Relaxed structures: amorphous SiO2/HfO2 with an oxide layer of 50% Ag and 50% La

Each slab has the added oxide between SiO2 below and HfO2 above. Learned potentials melted, quenched and relaxed it. DFT then relaxed only its middle, for up to 12 steps.

A slab (Ag4Hf24La4O104Si24), relaxed in r2SCAN:
160
Lattice="10.5 0 0 0 10.5 0 0 0 29" pbc="T T F"
O 5.563 3.87 5.276
O 8.309 4.967 5.29
O 2.836 3.386 5.51
O 0.028 6.51 5.55
O 0.514 9.245 5.666
O 0.252 3.848 5.774
O 1.137 1.319 5.968
Si 7.028 4.199 5.978
Si 9.777 5.136 6.012
O 6.629 0.207 6.171
O 9.182 0.542 6.189
O 7.637 2.713 6.186
Si 1.472 2.885 6.247
Si 4.324 3.213 6.152
O 4.456 1.588 6.281
O 4.326 9.26 6.33
Si 0.607 7.782 6.38
Si 0.201 0.11 6.501
Si 5.103 0.162 6.722
Si 7.81 1.194 6.686
O 2.194 7.564 6.698
O 6.644 5.121 7.273
Si 3.623 8.075 7.269
O 4.559 6.758 7.482
O 4.365 4.037 7.575
O 9.522 5.233 7.599
O 10.154 7.907 7.703
O 1.792 2.909 7.838
Si 5.218 5.362 8.041
O 0.399 10.289 8.122
O 5.194 0.178 8.33
O 7.838 1.337 8.288
O 3.38 8.829 8.694
Si 10.381 8.952 8.935
Si 9.415 4.79 9.131
Si 1.49 3 9.435
O 8.115 3.855 9.358
O 0.175 3.902 9.513
Si 4.509 9.742 9.463
Si 7.874 2.254 9.598
O 5.385 5.439 9.65
O 9.088 9.26 9.84
O 0.876 8.11 9.912
O 9.512 6.116 10.079
O 5.711 8.8 10.063
O 1.199 1.576 10.197
O 9.113 1.577 10.306
O 2.562 3.822 10.362
O 6.588 2.088 10.528
O 3.881 0.041 10.715
Si 0.195 6.938 10.831
Si 10.4 1.484 11.205
Si 5.381 5.463 11.284
O 1.343 6.002 11.393
Si 9.173 9.271 11.462
Si 6.186 8.481 11.569
Si 2.424 4.812 11.656
O 3.849 5.554 11.832
O 6.102 6.869 11.802
O 10.111 0.019 11.962
O 6.04 4.164 11.967
O 9.935 7.879 11.966
O 7.657 9.079 11.972
Si 6.405 2.536 12.107
O 10.456 2.798 12.088
Si 4.286 0.228 12.294
O 5.057 1.644 12.478
O 5.23 9.341 12.592
O 7.577 2.242 13.113
O 1.966 4.123 13.063
O 3.159 0.155 13.39
Si 0.398 3.536 13.469
O 10.04 4.85 13.786
Ag 10.421 7.931 14.104
O 0.442 2.349 14.534
Ag 1.499 10.153 14.516
Ag 2.839 2.016 14.816
La 8.757 1.33 15.24
Ag 5.56 2.281 15.158
O 6.749 0.241 15.291
La 5.537 8.975 15.264
La 8.848 5.468 15.698
O 10.342 9.873 15.689
La 2.156 5.623 15.784
O 7.568 3.378 15.998
O 3.631 3.645 15.988
O 0.287 7.185 16.062
O 7.197 7.723 16.276
O 3.665 7.759 16.277
O 0.283 4.368 16.373
Hf 0.174 8.797 17.407
O 5.477 1.929 17.707
O 9.15 2.122 17.74
O 1.958 9.957 17.729
O 5.44 9.474 17.83
O 8.888 9.954 17.773
O 1.891 2.225 17.853
O 5.53 4.512 17.888
O 2.281 4.777 17.928
Hf 3.775 3.198 17.965
Hf 7.197 3.188 17.974
O 8.748 4.695 17.956
Hf 0.249 3.409 18.102
Hf 3.44 8.575 18.083
Hf 7.431 8.565 18.085
O 1.618 7.506 18.417
O 9.294 7.5 18.378
O 3.974 6.986 19.247
Hf 5.473 0.571 19.303
O 6.993 6.98 19.276
Hf 1.907 0.746 19.372
Hf 9.061 0.725 19.392
O 3.751 1.734 19.503
O 7.242 1.738 19.473
Hf 5.483 5.666 19.475
Hf 2.167 5.936 19.479
Hf 8.804 5.914 19.47
O 0.217 1.938 19.728
O 0.243 4.891 19.725
O 0.215 9.842 19.785
O 3.684 9.756 19.838
O 3.753 4.483 19.91
O 7.226 4.493 19.924
O 7.223 9.745 19.852
O 1.972 0.445 21.521
O 5.477 0.442 21.52
O 8.975 0.446 21.521
O 1.981 5.695 21.534
O 5.48 5.694 21.534
O 8.982 5.699 21.54
O 1.976 3.168 21.725
O 5.479 3.167 21.722
O 8.978 3.171 21.729
O 1.98 8.415 21.718
O 5.479 8.413 21.718
O 8.979 8.418 21.726
Hf 0.229 4.286 22.022
Hf 3.728 4.283 22.014
Hf 7.228 4.285 22.019
Hf 0.23 9.533 22.002
Hf 3.729 9.531 22
Hf 7.228 9.531 22.004
Hf 1.975 1.693 23.109
Hf 5.477 1.693 23.107
Hf 8.976 1.693 23.11
Hf 1.982 6.948 23.116
Hf 5.479 6.947 23.117
Hf 8.982 6.95 23.122
O 0.224 0.398 23.477
O 3.727 0.4 23.472
O 7.225 0.398 23.477
O 0.226 2.84 23.543
O 3.726 2.841 23.538
O 7.225 2.84 23.541
O 0.237 5.652 23.497
O 3.732 5.652 23.489
O 7.229 5.652 23.494
O 0.233 8.096 23.536
O 3.73 8.097 23.537
O 7.228 8.095 23.538

A slab (Ag4Hf24La4O104Si24), relaxed in r2SCAN:
160
Lattice="10.5 0 0 0 10.5 0 0 0 29" pbc="T T F"
O 8.124 0.929 5.254
O 7.974 6.078 5.398
O 0.269 1.223 5.526
O 9.106 3.44 5.455
O 7.489 8.835 5.471
O 5.513 0.102 5.567
Si 9.298 1.867 5.892
Si 7.098 10.354 5.916
O 2.879 0.58 6.066
O 4.642 2.486 6.159
Si 8.251 4.642 6.177
O 5.643 7.14 6.191
Si 7.268 7.373 6.152
O 1.047 9.253 6.331
Si 1.318 0.357 6.447
O 6.774 4.021 6.377
O 4.247 4.987 6.413
Si 4.408 0.924 6.451
O 2.831 7.26 6.51
Si 5.257 3.793 6.845
Si 4.265 6.544 6.834
Si 1.547 7.996 7.237
O 7.22 0.104 7.528
O 9.171 1.807 7.512
O 0.276 7.023 7.52
O 9.016 5.047 7.566
O 8.074 7.434 7.585
O 4.71 0.629 8.041
O 1.049 0.831 7.984
Si 9.333 6.546 8.14
O 5.75 8.758 8.344
O 5.366 3.629 8.458
O 4.401 6.579 8.456
O 2.059 8.61 8.645
Si 6.03 10.327 8.582
Si 10.263 1.562 8.665
O 2.837 3.448 9.018
O 0.221 2.992 9.278
Si 5.112 7.682 9.399
Si 4.307 3.592 9.614
O 9.475 6.603 9.723
O 9.683 0.586 9.81
O 6.269 0.33 10.076
Si 1.577 3.249 10.106
Si 2.495 8.589 10.203
O 4.103 8.57 10.285
O 5.996 6.788 10.406
O 2.001 7.148 10.721
O 1.921 1.957 10.971
O 1.452 4.593 10.953
O 1.986 9.859 11.016
O 4.666 3.659 11.094
Si 9.42 7.2 11.227
O 9.566 8.81 11.191
Si 9.457 10.443 11.288
Si 1.527 6.006 11.74
O 6.753 8.859 11.665
Si 6.538 10.456 11.675
O 8.078 0.493 11.902
O 8.081 6.635 11.9
Si 6.592 7.29 11.862
Si 1.696 0.663 11.957
O 0.015 6.43 12.149
O 0.095 0.5 12.302
O 5.471 0.402 12.728
Ag 4.8 4.953 12.922
Ag 4.355 2.302 13.016
O 2.442 5.832 13.025
O 5.863 6.86 13.189
O 2.5 0.892 13.283
La 8.84 4.2 13.877
O 3.086 8.282 13.886
O 10.492 3.101 14.43
Si 2.729 6.818 14.383
O 7.909 2 14.919
O 8.707 6.36 14.863
La 3.839 10.201 14.894
O 6.652 4.246 15.127
O 3.943 6 15.099
O 1.332 6.755 15.216
O 5.123 2.059 15.447
Ag 3.897 3.872 15.384
La 10.171 1.039 15.473
Si 6.64 2.669 15.64
La 6.367 6.77 15.558
Hf 10.087 7.222 15.995
O 1.672 10.134 15.981
O 5.177 8.716 16.099
O 9.242 9.03 16.144
O 9.774 2.484 17.241
O 6.884 2.797 17.313
Ag 1.716 4.142 17.34
O 9.592 5.823 17.353
O 3.724 0.117 17.683
O 7.111 7.971 17.719
O 3.756 5.14 17.778
O 6.918 5.331 17.798
Hf 1.747 9.512 17.847
O 7.008 10.48 17.836
O 10.441 0.141 18.007
Hf 8.721 4.041 18.018
O 0.44 7.905 17.962
Hf 5.283 9.173 18.042
Hf 5.361 4.108 18.191
O 3.23 8.102 18.174
Hf 8.75 9.301 18.155
O 1.907 2.281 18.849
O 0.057 4.129 18.934
Hf 10.434 1.842 19.178
Hf 6.957 1.298 19.34
O 5.122 2.478 19.271
Hf 10.412 6.28 19.269
Hf 3.613 6.531 19.31
Hf 3.467 1.195 19.372
Hf 7.113 6.728 19.363
O 8.47 2.646 19.503
O 5.328 7.733 19.506
O 8.867 7.796 19.531
O 8.642 0.093 19.816
O 5.319 5.228 19.838
O 8.589 5.293 19.823
O 1.807 5.834 19.808
O 1.95 10.325 19.788
O 5.281 10.481 19.829
O 0.001 1.218 21.472
O 3.501 1.225 21.468
O 7.001 1.225 21.47
O 0.005 6.468 21.476
O 3.502 6.477 21.473
O 7.001 6.478 21.476
O 0.003 3.942 21.666
O 3.502 3.95 21.669
O 7.005 3.952 21.664
O 0.002 9.192 21.657
O 3.503 9.199 21.671
O 7.001 9.199 21.669
Hf 1.751 10.312 21.95
Hf 1.752 5.064 21.958
Hf 5.253 5.068 21.954
Hf 8.756 5.066 21.957
Hf 5.251 10.316 21.956
Hf 8.753 10.315 21.951
Hf 0.001 2.475 23.057
Hf 3.501 2.477 23.054
Hf 7.002 2.481 23.053
Hf 0.002 7.73 23.055
Hf 3.501 7.727 23.059
Hf 7.001 7.731 23.06
O 1.75 1.183 23.422
O 5.249 1.187 23.425
O 8.751 1.185 23.424
O 1.755 6.435 23.43
O 5.25 6.437 23.428
O 8.752 6.437 23.428
O 1.75 3.624 23.486
O 5.254 3.628 23.478
O 8.752 3.627 23.483
O 1.747 8.877 23.481
O 5.252 8.879 23.488
O 8.756 8.879 23.48

A slab (Ag4Hf24La4O104Si24), relaxed in r2SCAN:
160
Lattice="10.5 0 0 0 10.5 0 0 0 29" pbc="T T F"
O 4.651 5.591 5.334
O 7.371 4.934 5.362
O 6.246 7.569 5.549
O 1.428 1.684 5.609
O 9.384 2.866 5.604
O 2.756 3.813 5.57
O 9.777 0.232 5.873
Si 6.162 5.963 5.851
O 4.251 1.66 6.036
Si 10.389 1.69 6.178
O 6.855 2.518 6.214
Si 8.045 3.649 6.19
Si 3.29 5.213 6.153
O 2.093 6.323 6.165
O 6.211 10.37 6.175
Si 2.782 2.344 6.258
O 8.3 8.687 6.322
O 0.492 8.458 6.512
Si 6.706 8.83 6.495
Si 5.757 1.38 6.649
Si 9.676 9.382 6.757
Si 1.117 7.121 7.204
O 6.214 5.723 7.457
O 8.59 4.231 7.63
O 3.717 4.89 7.683
O 10.267 6.33 7.689
O 10.495 1.789 7.809
O 2.528 2.356 7.877
O 6.161 8.542 7.991
O 5.701 1.542 8.262
O 9.468 9.701 8.328
O 0.676 4.146 8.494
Si 9.78 4.975 8.456
Si 5.046 5.304 8.488
O 2.06 7.514 8.475
Si 1.121 2.605 8.651
O 5.396 3.964 9.33
O 5.003 6.607 9.447
Si 6.198 7.729 9.373
O 3.922 9.535 9.405
O 7.673 7.14 9.463
Si 2.559 8.635 9.507
O 1.357 9.702 9.485
Si 5.278 2.363 9.624
Si 10.295 9.432 9.716
O 9.383 5.364 9.995
O 1.166 2.072 10.114
O 3.823 1.921 10.187
O 10.062 7.911 10.181
Si 8.862 6.842 10.525
O 5.936 8.634 10.733
O 6.319 2.003 10.825
O 3.046 8.06 10.996
Si 4.379 9.205 10.998
O 10.019 10.398 11.019
Si 2.489 2.167 11.07
Ag 7.793 10.476 11.084
O 2.387 3.588 11.76
O 8.358 7.048 12.002
O 2.02 0.919 12.06
Si 0.459 0.486 12.319
O 4.402 10.107 12.255
Si 6.198 2.135 12.492
Ag 10.405 4.144 12.534
Ag 2.351 6.577 12.564
O 10.131 1.692 12.921
O 7.301 3.344 12.909
O 4.772 2.552 13.031
O 6.918 0.805 13.09
O 0.682 9.724 13.399
La 6.937 8.091 13.542
O 4.68 7.52 13.794
Ag 3.042 9.098 13.814
O 1.516 5.229 13.942
La 2.797 3.213 14.014
Si 7.431 4.451 14.148
O 8.957 5.042 14.108
O 6.387 5.675 14.15
O 8.809 9.605 14.536
La 8.528 1.596 14.658
Si 10.382 9.609 14.848
Hf 4.875 6.386 15.44
O 7.166 3.479 15.46
O 3.916 4.554 15.516
O 0.066 3.047 15.576
O 0.254 0.513 15.67
La 0.111 5.471 15.675
O 0.37 8.381 15.787
O 6.484 7.747 16.01
O 3.509 7.636 16.258
Si 0.801 1.922 16.442
O 2.416 2.232 16.398
O 8.311 1.654 17.114
Hf 3.689 3.76 17.403
O 8.738 4.689 17.373
O 1.941 4.87 17.394
O 5.467 5.118 17.36
O 5.336 2.474 17.464
Hf 7.207 3.336 17.527
O 1.978 10.115 17.507
O 5.334 10.165 17.455
Hf 6.888 8.72 17.722
Hf 3.637 8.903 17.712
O 8.864 9.475 17.675
Hf 0.359 8.805 17.814
O 0.389 1.767 18.042
O 10.368 6.88 18.145
O 5.099 7.868 18.636
O 2.099 7.849 18.668
O 7.458 7.125 18.795
Hf 8.733 0.709 18.861
Hf 5.332 1.065 18.98
O 3.436 2.231 19.019
Hf 8.914 5.726 19.007
Hf 1.737 5.917 19.024
Hf 1.969 0.904 19.1
Hf 5.598 6.03 19.096
O 7.164 2.043 19.243
O 3.675 5.057 19.385
O 7.127 4.668 19.511
O 7.069 10.046 19.461
O 0.141 10.105 19.507
O 3.648 10.177 19.541
O 0.15 4.785 19.625
O 1.884 0.75 21.186
O 5.378 0.748 21.18
O 8.887 0.751 21.178
O 1.884 5.998 21.183
O 5.382 5.999 21.183
O 8.885 6.002 21.18
O 1.882 3.476 21.376
O 5.379 3.478 21.372
O 8.881 3.479 21.373
O 1.885 8.725 21.374
O 5.38 8.727 21.378
O 8.884 8.731 21.374
Hf 0.131 4.596 21.666
Hf 3.631 4.597 21.668
Hf 7.131 4.596 21.666
Hf 0.135 9.847 21.667
Hf 3.632 9.846 21.672
Hf 7.132 9.845 21.665
Hf 1.882 2.012 22.768
Hf 5.38 2.011 22.761
Hf 8.882 2.01 22.761
Hf 1.882 7.261 22.766
Hf 5.382 7.26 22.767
Hf 8.883 7.263 22.762
O 0.132 0.722 23.138
O 3.633 0.722 23.14
O 7.133 0.721 23.131
O 0.133 5.973 23.134
O 3.632 5.971 23.138
O 7.133 5.972 23.134
O 0.13 3.162 23.192
O 3.632 3.164 23.194
O 7.129 3.161 23.187
O 0.133 8.414 23.192
O 3.631 8.413 23.198
O 7.132 8.412 23.191

A slab (Ag4Hf24La4O104Si24), relaxed in r2SCAN:
160
Lattice="10.5 0 0 0 10.5 0 0 0 29" pbc="T T F"
O 0.847 8.879 5.139
O 0.932 1.259 5.354
O 0.265 6.257 5.466
O 2.784 7.264 5.481
Si 1.23 7.497 5.909
Si 0.783 10.255 5.99
O 1.045 3.868 6.059
O 8.918 4.305 6.128
O 5.348 8.243 6.091
O 4.71 5.647 6.219
Si 4.135 7.156 6.338
Si 10.377 4.962 6.373
Si 1.398 2.364 6.484
O 9.794 10.191 6.586
O 8.168 1.87 6.71
O 2.973 2.084 6.785
O 4.761 0.127 6.875
O 6.418 3.913 6.906
O 2.071 10.156 7.008
Si 7.937 3.423 7.083
O 7.31 9.97 7.091
Si 5.804 9.42 7.159
Si 8.584 0.428 7.333
Si 3.33 0.616 7.415
Si 5.347 4.935 7.534
O 1.03 7.616 7.538
O 0.608 2.029 7.864
O 10.328 5.417 7.935
O 3.703 7.353 7.897
O 4.253 4.157 8.444
O 5.888 6.121 8.557
O 8.192 3.64 8.656
Si 0.256 6.779 8.704
O 5.713 8.797 8.663
O 9.165 0.664 8.855
O 3.46 0.611 9.022
Si 4.938 7.411 8.953
Si 0.95 2.369 9.428
O 9.588 7.58 9.497
O 2.41 2.942 9.633
O 1.474 6.549 9.826
O 0.004 3.583 9.927
Si 3.836 3.583 9.86
Si 8.896 3.548 10.122
Si 2.459 0.079 10.241
O 1.039 0.896 10.152
Si 8.45 0.664 10.345
O 4.208 7.422 10.357
O 2.185 8.984 10.388
O 4.912 2.543 10.458
O 6.828 0.809 10.6
Si 2.579 7.412 10.676
O 3.642 4.817 10.822
O 8.851 2.121 10.934
O 8.185 4.725 10.986
Si 9.212 8.168 11.016
O 9.012 9.827 11.042
Si 5.959 1.895 11.492
O 7.922 7.48 11.634
O 3.089 0.509 11.665
O 10.487 7.947 12.015
Si 7.073 4.744 12.238
O 5.649 5.601 12.219
O 2.815 6.735 12.174
O 6.7 3.122 12.269
Si 3.951 5.46 12.257
Ag 6.29 8.314 12.641
O 5.315 1.08 12.737
Si 3.988 0.178 12.979
O 0.21 3.692 13.178
La 10.35 5.87 13.336
O 4.388 9.13 13.268
O 3.539 4.52 13.451
O 7.931 5.067 13.556
La 0.1 9.524 13.853
O 9.176 0.675 14.197
O 3.083 0.511 14.287
La 2.107 3.006 14.473
La 8.758 2.935 14.646
Ag 7.346 10.373 14.723
O 9.741 7.691 15.01
Ag 5.896 5.645 15.146
O 1.405 6.277 15.137
O 3.955 7.007 15.312
Hf 3.691 9.041 15.324
O 1.656 8.958 15.542
O 0.187 3.616 15.697
O 5.599 9.914 15.706
O 6.799 3.638 15.831
Ag 7.624 7.803 15.848
Si 2.814 5.959 15.906
O 2.993 4.372 16.093
Hf 0.498 7.529 16.692
O 9.608 9.239 17.247
O 3.791 9.479 17.293
O 1.666 1.849 17.361
O 4.42 2.023 17.388
O 2.39 6.518 17.419
O 9.664 1.994 17.529
Hf 5.837 3.564 17.534
O 10.193 5.649 17.492
Hf 5.509 0.193 17.621
Hf 0.511 3.639 17.629
O 5.013 5.391 17.599
Hf 0.457 0.248 17.996
O 6.872 1.678 17.983
O 7.744 7.099 18.032
O 1.289 8.789 18.21
O 6.738 9.556 18.593
O 7.428 4.056 18.742
O 2.115 3.962 18.835
Hf 3.102 2.098 18.942
Hf 3.566 5.505 18.898
Hf 8.746 5.669 18.928
Hf 8.489 8.838 18.911
Hf 8.415 2.229 19.051
Hf 3.034 9.12 19.104
O 4.401 0.304 19.445
O 1.863 0.418 19.412
O 9.84 3.781 19.439
O 9.508 0.289 19.459
O 4.54 3.682 19.498
O 4.07 7.38 19.52
O 9.73 7.321 19.609
O 3.259 2.068 21.15
O 8.506 2.066 21.146
O 3.254 5.56 21.152
O 8.503 5.56 21.153
O 3.257 9.059 21.153
O 8.506 9.057 21.151
O 0.532 2.062 21.346
O 5.783 2.061 21.342
O 5.781 5.56 21.349
O 0.532 9.059 21.349
O 5.782 9.06 21.346
O 0.529 5.561 21.355
Hf 4.67 0.311 21.635
Hf 9.92 0.311 21.633
Hf 4.666 3.81 21.634
Hf 9.917 3.811 21.639
Hf 4.667 7.308 21.636
Hf 9.917 7.31 21.642
Hf 2.004 2.062 22.734
Hf 7.254 2.062 22.73
Hf 2.003 5.559 22.738
Hf 7.252 5.559 22.737
Hf 2.003 9.059 22.737
Hf 7.252 9.059 22.734
O 3.297 0.313 23.105
O 8.546 0.313 23.1
O 3.295 3.81 23.108
O 8.546 3.809 23.11
O 3.294 7.31 23.107
O 8.544 7.31 23.112
O 0.857 0.312 23.16
O 6.107 0.312 23.159
O 0.854 3.809 23.166
O 6.104 3.809 23.159
O 0.854 7.313 23.169
O 6.104 7.311 23.162
